Relaxed structures: MgIn2SnAs4

Biaxial strain was applied to MgIn2SnAs4 in the (001) plane. Positive strain is tensile. The atoms and the rest of the lattice relaxed, so that the only stress is the imposed one.

MgIn2SnAs4 (I-42m), relaxed in LDA (VASP):
{"group": "I-42m", "cell": {"a": 6.032, "c": 11.945}, "sites": [["As", "8i", 0.2487, 0.2487, 0.8767], ["In", "4d", 0, 0.5, 0.25], ["Mg", "2a", 0, 0, 0], ["Sn", "2b", 0, 0, 0.5]]}

MgIn2SnAs4 (I-42m), +0.5% biaxial strain in the (001) plane, relaxed in HSE06 (our DFT code):
{"group": "I-42m", "cell": {"a": 6.131, "c": 12.0}, "sites": [["As", "8i", 0.2495, 0.2495, 0.377], ["In", "4d", 0, 0.5, 0.25], ["Mg", "2a", 0, 0, 0], ["Sn", "2b", 0, 0, 0.5]]}

MgIn2SnAs4 (I-42m), +0.5% biaxial strain in the (001) plane, relaxed in PBEsol (our DFT code):
{"group": "I-42m", "cell": {"a": 6.113, "c": 11.967}, "sites": [["As", "8i", 0.2495, 0.2495, 0.8768], ["In", "4d", 0, 0.5, 0.25], ["Mg", "2a", 0, 0, 0], ["Sn", "2b", 0, 0, 0.5]]}

MgIn2SnAs4 (I-42m), +0.5% biaxial strain in the (001) plane, relaxed in r2SCAN (our DFT code):
{"group": "I-42m", "cell": {"a": 6.129, "c": 12.004}, "sites": [["As", "8i", 0.2498, 0.2498, 0.8771], ["In", "4d", 0, 0.5, 0.25], ["Mg", "2a", 0, 0, 0], ["Sn", "2b", 0, 0, 0.5]]}

MgIn2SnAs4 (I-42m), +0.5% biaxial strain in the (001) plane, relaxed in LDA (VASP):
{"group": "I-42m", "cell": {"a": 6.062, "c": 11.874}, "sites": [["As", "8i", 0.249, 0.249, 0.8767], ["In", "4d", 0, 0.5, 0.25], ["Mg", "2a", 0, 0, 0], ["Sn", "2b", 0, 0, 0.5]]}

MgIn2SnAs4 (I-42m), +1% biaxial strain in the (001) plane, relaxed in HSE06 (our DFT code):
{"group": "I-42m", "cell": {"a": 6.162, "c": 11.932}, "sites": [["As", "8i", 0.2492, 0.2492, 0.377], ["In", "4d", 0, 0.5, 0.25], ["Mg", "2a", 0, 0, 0], ["Sn", "2b", 0, 0, 0.5]]}

MgIn2SnAs4 (I-42m), +1% biaxial strain in the (001) plane, relaxed in PBEsol (our DFT code):
{"group": "I-42m", "cell": {"a": 6.143, "c": 11.895}, "sites": [["As", "8i", 0.2498, 0.2498, 0.8768], ["In", "4d", 0, 0.5, 0.25], ["Mg", "2a", 0, 0, 0], ["Sn", "2b", 0, 0, 0.5]]}

MgIn2SnAs4 (I-42m), +1% biaxial strain in the (001) plane, relaxed in r2SCAN (our DFT code):
{"group": "I-42m", "cell": {"a": 6.16, "c": 11.934}, "sites": [["As", "8i", 0.2499, 0.2499, 0.3771], ["In", "4d", 0, 0.5, 0.25], ["Mg", "2a", 0, 0, 0], ["Sn", "2b", 0, 0, 0.5]]}

MgIn2SnAs4 (I-42m), +1% biaxial strain in the (001) plane, relaxed in LDA (VASP):
{"group": "I-42m", "cell": {"a": 6.092, "c": 11.802}, "sites": [["As", "8i", 0.2493, 0.2493, 0.8767], ["In", "4d", 0, 0.5, 0.25], ["Mg", "2a", 0, 0, 0], ["Sn", "2b", 0, 0, 0.5]]}

MgIn2SnAs4 (I-42m), +1.5% biaxial strain in the (001) plane, relaxed in HSE06 (our DFT code):
{"group": "I-42m", "cell": {"a": 6.192, "c": 11.864}, "sites": [["As", "8i", 0.249, 0.249, 0.3771], ["In", "4d", 0, 0.5, 0.25], ["Mg", "2a", 0, 0, 0], ["Sn", "2b", 0, 0, 0.5]]}

MgIn2SnAs4 (I-42m), +1.5% biaxial strain in the (001) plane, relaxed in PBEsol (our DFT code):
{"group": "I-42m", "cell": {"a": 6.174, "c": 11.824}, "sites": [["As", "8i", 0.2499, 0.2499, 0.3768], ["In", "4d", 0, 0.5, 0.25], ["Mg", "2a", 0, 0, 0], ["Sn", "2b", 0, 0, 0.5]]}

MgIn2SnAs4 (I-42m), +1.5% biaxial strain in the (001) plane, relaxed in r2SCAN (our DFT code):
{"group": "I-42m", "cell": {"a": 6.19, "c": 11.864}, "sites": [["As", "8i", 0.2497, 0.2497, 0.3772], ["In", "4d", 0, 0.5, 0.25], ["Mg", "2a", 0, 0, 0], ["Sn", "2b", 0, 0, 0.5]]}

MgIn2SnAs4 (I-42m), +1.5% biaxial strain in the (001) plane, relaxed in LDA (VASP):
{"group": "I-42m", "cell": {"a": 6.122, "c": 11.73}, "sites": [["As", "8i", 0.2495, 0.2495, 0.8768], ["In", "4d", 0, 0.5, 0.25], ["Mg", "2a", 0, 0, 0], ["Sn", "2b", 0, 0, 0.5]]}

MgIn2SnAs4 (I-42m), +1.5% biaxial strain in the (001) plane, other dimensions held, relaxed in HSE06 (our DFT code):
{"group": "I-42m", "cell": {"a": 6.192, "c": 12.067}, "sites": [["As", "8i", 0.2489, 0.2489, 0.3769], ["In", "4d", 0, 0.5, 0.25], ["Mg", "2a", 0, 0, 0], ["Sn", "2b", 0, 0, 0.5]]}

MgIn2SnAs4 (I-42m), +1.5% biaxial strain in the (001) plane, other dimensions held, relaxed in PBEsol (our DFT code):
{"group": "I-42m", "cell": {"a": 6.174, "c": 12.038}, "sites": [["As", "8i", 0.2498, 0.2498, 0.3766], ["In", "4d", 0, 0.5, 0.25], ["Mg", "2a", 0, 0, 0], ["Sn", "2b", 0, 0, 0.5]]}

MgIn2SnAs4 (I-42m), +1.5% biaxial strain in the (001) plane, other dimensions held, relaxed in r2SCAN (our DFT code):
{"group": "I-42m", "cell": {"a": 6.19, "c": 12.072}, "sites": [["As", "8i", 0.2496, 0.2496, 0.377], ["In", "4d", 0, 0.5, 0.25], ["Mg", "2a", 0, 0, 0], ["Sn", "2b", 0, 0, 0.5]]}

MgIn2SnAs4 (I-42m), +1.5% biaxial strain in the (001) plane, other dimensions held, relaxed in LDA (VASP):
{"group": "I-42m", "cell": {"a": 6.122, "c": 11.944}, "sites": [["As", "8i", 0.2496, 0.2496, 0.8765], ["In", "4d", 0, 0.5, 0.25], ["Mg", "2a", 0, 0, 0], ["Sn", "2b", 0, 0, 0.5]]}
